Relaxed structures: Cu(001) on TaN(10−11) (ε-TaN structure)

The metal film is strained to fit the substrate, and the learned potential PET-MAD placed it. DFT then relaxed the substrate's upper half and the film's two nearest planes, with the rest of the film rigid.

The substrate's slab alone (36 N and 36 Ta atoms), relaxed in r2SCAN+rVV10:
72
Lattice="-3.6825 -4.6691 0 10.4745 -9.3381 0 0 0 27.1033" pbc="T T F"
N 6.647 -12.288 5.5
N 4.383 -7.619 5.5
N 2.119 -2.95 5.5
Ta 4.762 -12.15 6.058
Ta 2.498 -7.481 6.058
Ta 0.234 -2.812 6.058
N 6.807 -8.893 6.328
N -1.403 -4.224 6.328
N 4.543 -4.224 6.328
Ta 7.552 -10.759 6.386
Ta -0.659 -6.09 6.386
Ta 5.288 -6.09 6.386
Ta 4.743 -9.269 6.712
Ta -3.467 -4.6 6.712
Ta 2.479 -4.6 6.712
N 3.429 -10.986 7.314
N 1.165 -6.317 7.314
N -1.099 -1.648 7.314
N 3.079 -8.29 7.854
N 9.025 -8.29 7.854
N 0.815 -3.621 7.854
Ta 0.981 -8.174 8.383
Ta 6.928 -8.174 8.383
Ta -1.283 -3.505 8.383
Ta 6.222 -11.386 8.793
N 5.325 -9.565 8.791
Ta 3.958 -6.717 8.793
N -2.885 -4.896 8.791
N 3.061 -4.896 8.791
Ta 1.694 -2.048 8.793
Ta 3.25 -9.962 9.193
Ta 9.197 -9.961 9.193
Ta 0.986 -5.292 9.193
N 7.997 -11.672 9.752
N -0.213 -7.003 9.752
N 5.734 -7.003 9.752
N 1.648 -8.984 10.275
N 7.594 -8.984 10.275
N -0.616 -4.315 10.275
Ta 5.509 -8.867 10.835
Ta -2.701 -4.198 10.835
Ta 3.245 -4.198 10.835
Ta 4.787 -12.083 11.234
N 3.912 -10.251 11.237
Ta 2.523 -7.414 11.234
N 1.648 -5.582 11.237
Ta 0.259 -2.745 11.234
N -0.616 -0.912 11.237
Ta 7.775 -10.647 11.644
Ta -0.436 -5.978 11.644
Ta 5.511 -5.978 11.644
N 6.568 -12.366 12.174
N 4.303 -7.697 12.174
N 2.039 -3.028 12.174
N 6.203 -9.643 12.714
N -2.007 -4.974 12.714
N 3.939 -4.974 12.714
Ta 4.042 -9.612 13.316
Ta 9.988 -9.612 13.316
Ta 1.778 -4.943 13.316
Ta 1.207 -8.07 13.642
Ta 7.154 -8.07 13.642
Ta -1.057 -3.401 13.642
N 8.414 -10.998 13.7
N 0.204 -6.329 13.7
N 6.15 -6.329 13.7
Ta 6.292 -11.41 13.97
Ta 4.028 -6.741 13.97
Ta 1.764 -2.072 13.97
N 2.969 -8.306 14.527
N 8.915 -8.306 14.527
N 0.705 -3.637 14.527

The strained film alone (52 Cu atoms), relaxed in r2SCAN+rVV10:
52
Lattice="-3.6825 -4.6691 0 10.4745 -9.3381 0 0 0 27.1033" pbc="T T F"
Cu 7.949 -12.531 16.731
Cu 5.488 -12.171 16.731
Cu 8.56 -10.017 16.731
Cu 6.098 -9.657 16.731
Cu 3.637 -9.298 16.731
Cu 1.176 -8.939 16.731
Cu 6.709 -7.143 16.731
Cu 4.248 -6.784 16.731
Cu 1.787 -6.425 16.731
Cu -0.675 -6.066 16.731
Cu 2.397 -3.911 16.731
Cu -0.064 -3.552 16.731
Cu 0.546 -1.038 16.731
Cu 6.413 -13.608 18.466
Cu 7.024 -11.094 18.466
Cu 4.563 -10.735 18.466
Cu 7.634 -8.58 18.466
Cu 5.173 -8.221 18.466
Cu 2.712 -7.861 18.466
Cu 0.251 -7.502 18.466
Cu 5.784 -5.706 18.466
Cu 3.323 -5.347 18.466
Cu 0.861 -4.988 18.466
Cu -1.6 -4.629 18.466
Cu 1.472 -2.474 18.466
Cu -0.989 -2.115 18.466
Cu 7.95 -12.53 20.255
Cu 5.489 -12.17 20.255
Cu 8.561 -10.015 20.255
Cu 6.1 -9.656 20.255
Cu 3.639 -9.297 20.255
Cu 1.177 -8.938 20.255
Cu 6.71 -7.142 20.255
Cu 4.249 -6.783 20.255
Cu 1.788 -6.424 20.255
Cu -0.673 -6.065 20.255
Cu 2.398 -3.91 20.255
Cu -0.063 -3.551 20.255
Cu 0.548 -1.037 20.255
Cu 6.415 -13.607 22.035
Cu 7.025 -11.093 22.035
Cu 4.564 -10.734 22.035
Cu 7.636 -8.579 22.035
Cu 5.174 -8.22 22.035
Cu 2.713 -7.861 22.035
Cu 0.252 -7.501 22.035
Cu 5.785 -5.706 22.035
Cu 3.324 -5.346 22.035
Cu 0.863 -4.987 22.035
Cu -1.599 -4.628 22.035
Cu 1.473 -2.473 22.035
Cu -0.988 -2.114 22.035
